Relaxed structures from a DFT study of gaseous Ga(NEtMe)3; name: tris(ethylmethylamido)gallium

They can include metastable forms and fragments. An ion may have rearranged or come apart. Learned potentials proposed many of the starting structures.

The neutral form of Ga(NEtMe)3 (9 C, 1 Ga, 24 H and 3 N atoms, singlet), relaxed in ωB97X-D3(BJ):
37
pbc="F F F"
Ga 0.096 0.421 0.102
C -0.145 -2.425 -2.639
C -0.898 -1.803 -1.461
N -0.725 -0.368 -1.324
C -1.359 0.421 -2.36
H -0.297 -3.517 -2.665
H 0.936 -2.228 -2.56
H -0.491 -2.019 -3.602
H -0.569 -2.286 -0.527
H -1.978 -2.038 -1.56
H -1.259 1.495 -2.137
H -2.442 0.195 -2.443
H -0.912 0.256 -3.358
C 1.653 -2.974 1.373
C 2.015 -1.682 0.637
N 1.308 -0.504 1.107
C 1.705 -0.04 2.421
H 0.574 -3.183 1.289
H 2.205 -3.83 0.952
H 1.899 -2.914 2.444
H 3.109 -1.516 0.72
H 1.81 -1.809 -0.438
H 1.498 -0.784 3.213
H 1.151 0.874 2.682
H 2.788 0.194 2.464
C -2.662 1.937 0.634
C -1.468 2.859 0.421
N -0.203 2.169 0.58
C 0.922 3.057 0.792
H -2.668 1.109 -0.091
H -3.61 2.486 0.521
H -2.634 1.502 1.646
H -1.549 3.356 -0.571
H -1.515 3.677 1.167
H 0.786 3.671 1.705
H 1.079 3.759 -0.053
H 1.853 2.481 0.917

The cation of Ga(NEtMe)3 (9 C, 1 Ga, 24 H and 3 N atoms, charge +1, doublet), relaxed in ωB97X-D3(BJ):
37
pbc="F F F"
Ga -0.073 -0.067 0.341
C -1.199 -2.847 -2.04
C -1.614 -2.262 -0.694
N -1.418 -0.814 -0.572
C -2.291 -0.014 -1.421
H -1.35 -3.938 -2.043
H -0.137 -2.648 -2.25
H -1.795 -2.431 -2.866
H -1.065 -2.759 0.121
H -2.683 -2.475 -0.508
H -2.206 1.057 -1.177
H -3.345 -0.306 -1.271
H -2.059 -0.122 -2.494
C 2.009 -2.257 -0.135
C 2.4 -1.372 1.034
N 1.46 -0.273 1.239
C 1.887 0.668 2.262
H 1.93 -1.672 -1.068
H 2.763 -3.039 -0.302
H 1.051 -2.767 0.047
H 2.475 -1.976 1.957
H 3.404 -0.944 0.856
H 1.977 0.179 3.248
H 1.169 1.495 2.373
H 2.87 1.108 2.015
C 1.046 2.563 -0.955
C -0.06 2.964 0.006
N -0.682 1.83 0.647
C -1.772 2.093 1.55
H 1.873 2.061 -0.43
H 1.453 3.452 -1.457
H 0.661 1.892 -1.742
H 0.309 3.637 0.805
H -0.861 3.534 -0.504
H -2.276 3.044 1.322
H -1.364 2.154 2.578
H -2.487 1.256 1.528

The anion of Ga(NEtMe)3 (9 C, 1 Ga, 24 H and 3 N atoms, charge -1, doublet), relaxed in ωB97X-D3(BJ):
37
pbc="F F F"
Ga 0.852 0.76 -0.11
C -0.032 -2.026 -2.772
C -0.755 -1.205 -1.689
N -0.301 0.147 -1.524
C -0.594 1.018 -2.626
H -0.417 -3.061 -2.812
H 1.05 -2.064 -2.567
H -0.166 -1.58 -3.772
H -0.648 -1.723 -0.721
H -1.847 -1.22 -1.927
H -0.332 2.057 -2.364
H -1.68 1.009 -2.885
H -0.045 0.785 -3.569
C 1.236 -3.196 1.237
C 1.781 -1.853 0.73
N 0.998 -0.708 1.131
C 1.154 -0.382 2.528
H 0.204 -3.349 0.882
H 1.857 -4.038 0.88
H 1.221 -3.234 2.339
H 2.844 -1.76 1.064
H 1.821 -1.887 -0.373
H 0.672 -1.123 3.202
H 0.693 0.597 2.73
H 2.224 -0.319 2.842
C -2.111 0.98 1.302
C -1.495 2.253 0.728
N -0.047 2.244 0.777
C 0.487 3.562 0.543
H -1.759 0.095 0.752
H -3.213 1.013 1.238
H -1.824 0.854 2.359
H -1.886 2.403 -0.308
H -1.872 3.121 1.314
H 0.161 4.282 1.329
H 0.182 4.013 -0.434
H 1.589 3.535 0.549
